Relaxed structures: Fm-3m CaF2(110) on P-3m1 Rb2PtC2(10-10)

4 cells of CaF2(110) on 3 of Rb2PtC2(10-10), with [001] along [1-210]; the film is strained by +1.5% and −1.4% in the plane and −0.2% along its normal. The learned potential PET-MAD placed the film on the substrate, for up to three pairs of terminations. DFT then relaxed up to 6 Å on each side of the interface, with the rest of the substrate held and the rest of the film rigid, and the same atoms of each slab alone.

The interface (30 C, 40 Ca, 80 F, 15 Pt and 30 Rb atoms), relaxed in r2SCAN+rVV10:
195
Lattice="0 5.3518 0 -15.5716 0 0 0 0 53.76" pbc="T T F"
Rb -13.937 2.676 6.623
Rb -8.747 2.676 6.623
Rb -3.556 2.676 6.623
C -12.558 5.347 8.044
Pt -10.598 5.344 8.025
C -7.368 5.347 8.044
Pt -5.407 5.344 8.025
C -2.177 5.347 8.044
Pt -0.216 5.344 8.025
C -13.824 5.347 8.061
C -8.633 5.347 8.061
C -3.443 5.347 8.061
Rb -11.834 2.674 9.623
Rb -6.643 2.674 9.623
Rb -1.453 2.674 9.623
Rb -14.159 0.001 11.102
Rb -8.969 0.001 11.102
Rb -3.778 0.001 11.102
C -13.611 2.676 12.643
C -12.341 2.676 12.643
Pt -10.381 2.676 12.643
C -8.421 2.676 12.643
C -7.151 2.676 12.643
Pt -5.191 2.676 12.643
C -3.23 2.676 12.643
C -1.96 2.676 12.643
Pt 0 2.676 12.643
Rb -11.848 0 14.188
Rb -6.658 0 14.188
Rb -1.467 0 14.188
Rb -14.104 2.676 15.733
Rb -8.914 2.676 15.733
Rb -3.723 2.676 15.733
C -13.611 0 17.278
C -12.341 0 17.278
Pt -10.381 0 17.278
C -8.421 0 17.278
C -7.151 0 17.278
Pt -5.191 0 17.278
C -3.23 0 17.278
C -1.96 0 17.278
Pt 0 0 17.278
Rb -11.848 2.676 18.823
Rb -6.658 2.676 18.823
Rb -1.467 2.676 18.823
Rb -14.104 0 20.368
Rb -8.914 0 20.368
Rb -3.723 0 20.368
C -13.611 2.676 21.913
C -12.341 2.676 21.913
Pt -10.381 2.676 21.913
C -8.421 2.676 21.913
C -7.151 2.676 21.913
Pt -5.191 2.676 21.913
C -3.23 2.676 21.913
C -1.96 2.676 21.913
Pt 0 2.676 21.913
Rb -1.432 0.005 23.443
Rb -11.824 0.006 23.517
Rb -6.684 0.006 23.478
Rb -3.739 2.697 24.93
Rb -14.052 2.697 25.025
Rb -9.016 2.697 25.015
Pt -5.029 0.027 26.549
C -3.073 0.027 26.513
C -1.809 0.029 26.484
Pt -15.419 0.027 26.576
C -13.459 0.025 26.643
C -12.193 0.027 26.641
Pt -10.231 0.027 26.648
C -8.266 0.027 26.644
C -7.001 0.029 26.575
Rb -6.684 2.706 27.69
Rb -1.572 2.706 27.685
Rb -11.932 2.707 28.042
Ca -8.154 0.035 29.822
Ca -4.178 0.035 29.803
Ca -0.191 0.035 29.834
F -6.159 1.316 29.846
F -2.2 1.316 29.829
F -13.838 1.353 29.815
F -10.071 1.354 29.823
F -13.838 4.07 29.816
F -10.072 4.069 29.824
F -6.16 4.104 29.844
F -2.199 4.104 29.827
Ca -11.959 0.035 29.933
F -11.959 1.387 31.748
F -8.093 1.376 31.697
F -4.175 1.38 31.687
F -0.257 1.38 31.696
Ca -13.908 2.712 31.687
Ca -10.008 2.712 31.695
Ca -6.125 2.712 31.675
Ca -2.228 2.712 31.665
F -11.959 4.038 31.749
F -8.093 4.049 31.698
F -4.175 4.045 31.687
F -0.257 4.045 31.696
Ca -11.961 0.037 33.642
Ca -8.065 0.037 33.614
Ca -4.173 0.037 33.601
Ca -0.284 0.037 33.614
F -13.91 1.367 33.621
F -10.011 1.367 33.624
F -6.123 1.369 33.607
F -2.225 1.37 33.604
F -13.91 4.059 33.621
F -10.01 4.06 33.624
F -6.123 4.057 33.607
F -2.226 4.056 33.604
F -11.96 1.381 35.522
F -8.067 1.381 35.522
F -4.174 1.381 35.522
F -0.281 1.381 35.522
Ca -13.907 2.713 35.522
Ca -10.014 2.713 35.522
Ca -6.121 2.713 35.522
Ca -2.228 2.713 35.522
F -11.96 4.045 35.522
F -8.067 4.045 35.522
F -4.174 4.045 35.522
F -0.281 4.045 35.522
Ca -11.96 0.037 37.437
Ca -8.067 0.037 37.437
Ca -4.174 0.037 37.437
Ca -0.281 0.037 37.437
F -13.907 1.369 37.437
F -10.014 1.369 37.437
F -6.121 1.369 37.437
F -2.228 1.369 37.437
F -13.907 4.057 37.437
F -10.014 4.057 37.437
F -6.121 4.057 37.437
F -2.228 4.057 37.437
F -11.96 1.381 39.352
F -8.067 1.381 39.352
F -4.174 1.381 39.352
F -0.281 1.381 39.352
Ca -13.907 2.713 39.352
Ca -10.014 2.713 39.352
Ca -6.121 2.713 39.352
Ca -2.228 2.713 39.352
F -11.96 4.045 39.352
F -8.067 4.045 39.352
F -4.174 4.045 39.352
F -0.281 4.045 39.352
Ca -11.96 0.037 41.267
Ca -8.067 0.037 41.267
Ca -4.174 0.037 41.267
Ca -0.281 0.037 41.267
F -13.907 1.369 41.267
F -10.014 1.369 41.267
F -6.121 1.369 41.267
F -2.228 1.369 41.267
F -13.907 4.057 41.267
F -10.014 4.057 41.267
F -6.121 4.057 41.267
F -2.228 4.057 41.267
F -11.959 1.378 43.194
F -8.066 1.378 43.194
F -4.173 1.378 43.194
F -0.28 1.378 43.194
Ca -13.906 2.713 43.16
Ca -10.013 2.713 43.16
Ca -6.12 2.713 43.16
Ca -2.228 2.713 43.16
F -11.959 4.046 43.193
F -8.066 4.046 43.193
F -4.173 4.046 43.193
F -0.281 4.046 43.193
F -13.905 1.362 45.076
F -10.012 1.362 45.076
F -6.119 1.362 45.076
F -2.227 1.362 45.076
F -13.905 4.064 45.075
F -10.012 4.064 45.075
F -6.119 4.064 45.075
F -2.226 4.064 45.075
Ca -11.96 0.037 45.172
Ca -8.067 0.037 45.172
Ca -4.174 0.037 45.172
Ca -0.281 0.037 45.172
Ca -13.904 2.712 46.852
Ca -10.011 2.712 46.852
Ca -6.118 2.712 46.852
Ca -2.225 2.712 46.852
F -11.958 1.441 47.03
F -8.065 1.441 47.03
F -4.172 1.441 47.03
F -0.279 1.441 47.03
F -11.957 3.983 47.022
F -8.064 3.983 47.022
F -4.171 3.983 47.022
F -0.278 3.983 47.022

The strained slab of Fm-3m CaF2(110) alone (40 Ca and 80 F atoms), relaxed in r2SCAN+rVV10:
120
Lattice="0 5.3518 0 -15.5716 0 0 0 0 30.72" pbc="T T F"
F -2.226 1.326 6.75
F -10.011 4.125 6.748
F -6.119 4.127 6.75
F -2.226 4.125 6.749
F -13.905 1.324 6.751
F -10.013 1.326 6.75
F -6.119 1.324 6.751
F -13.905 4.128 6.75
Ca -8.066 0.05 6.905
Ca -4.172 0.05 6.905
Ca -11.958 0.05 6.905
Ca -0.281 0.05 6.905
Ca -13.905 2.727 8.595
Ca -10.012 2.726 8.595
Ca -6.119 2.726 8.595
Ca -2.227 2.726 8.595
F -11.959 1.4 8.688
F -8.066 1.4 8.687
F -4.173 1.4 8.688
F -0.28 1.4 8.688
F -11.958 4.053 8.687
F -8.066 4.053 8.688
F -4.173 4.053 8.688
F -0.28 4.053 8.688
Ca -11.959 0.051 10.601
Ca -8.066 0.051 10.601
Ca -4.173 0.051 10.601
Ca -0.28 0.051 10.601
F -13.906 1.384 10.57
F -10.013 1.384 10.57
F -6.12 1.384 10.57
F -2.227 1.384 10.57
F -13.905 4.069 10.569
F -10.013 4.069 10.57
F -6.12 4.07 10.57
F -2.227 4.069 10.57
F -11.959 1.395 12.488
F -8.066 1.395 12.488
F -4.173 1.395 12.488
F -0.281 1.395 12.488
Ca -13.906 2.727 12.488
Ca -10.013 2.727 12.488
Ca -6.12 2.727 12.488
Ca -2.227 2.727 12.488
F -11.96 4.059 12.488
F -8.067 4.059 12.488
F -4.174 4.059 12.488
F -0.281 4.059 12.488
Ca -11.96 0.051 14.403
Ca -8.067 0.051 14.403
Ca -4.174 0.051 14.403
Ca -0.281 0.051 14.403
F -13.906 1.383 14.403
F -10.013 1.383 14.403
F -6.12 1.383 14.403
F -2.227 1.383 14.403
F -13.906 4.071 14.403
F -10.013 4.071 14.403
F -6.12 4.071 14.403
F -2.227 4.071 14.403
F -11.959 1.395 16.319
F -8.066 1.395 16.319
F -4.173 1.395 16.319
F -0.281 1.395 16.319
Ca -13.906 2.727 16.319
Ca -10.013 2.727 16.319
Ca -6.12 2.727 16.319
Ca -2.227 2.727 16.319
F -11.96 4.059 16.319
F -8.067 4.059 16.319
F -4.174 4.059 16.319
F -0.281 4.059 16.319
Ca -11.96 0.051 18.234
Ca -8.067 0.051 18.234
Ca -4.174 0.051 18.234
Ca -0.281 0.051 18.234
F -13.906 1.383 18.234
F -10.013 1.383 18.234
F -6.12 1.383 18.234
F -2.227 1.383 18.234
F -13.906 4.071 18.234
F -10.013 4.071 18.234
F -6.12 4.071 18.234
F -2.227 4.071 18.234
Ca -13.906 2.727 20.127
Ca -10.013 2.727 20.127
Ca -6.12 2.727 20.127
Ca -2.227 2.727 20.127
F -11.958 1.392 20.161
F -8.065 1.392 20.161
F -4.172 1.392 20.161
F -0.279 1.392 20.161
F -11.959 4.06 20.16
F -8.066 4.06 20.16
F -4.173 4.06 20.16
F -0.28 4.06 20.16
F -13.905 1.376 22.043
F -10.012 1.376 22.043
F -6.119 1.376 22.043
F -2.226 1.376 22.043
F -13.904 4.078 22.041
F -10.011 4.078 22.041
F -6.118 4.078 22.041
F -2.225 4.078 22.041
Ca -11.959 0.051 22.139
Ca -8.066 0.051 22.139
Ca -4.173 0.051 22.139
Ca -0.28 0.051 22.139
Ca -13.904 2.726 23.819
Ca -10.011 2.726 23.819
Ca -6.118 2.726 23.819
Ca -2.225 2.726 23.819
F -11.957 1.455 23.997
F -8.064 1.455 23.997
F -4.171 1.455 23.997
F -0.278 1.455 23.997
F -11.956 3.997 23.989
F -8.063 3.997 23.989
F -4.171 3.997 23.989
F -0.278 3.997 23.989
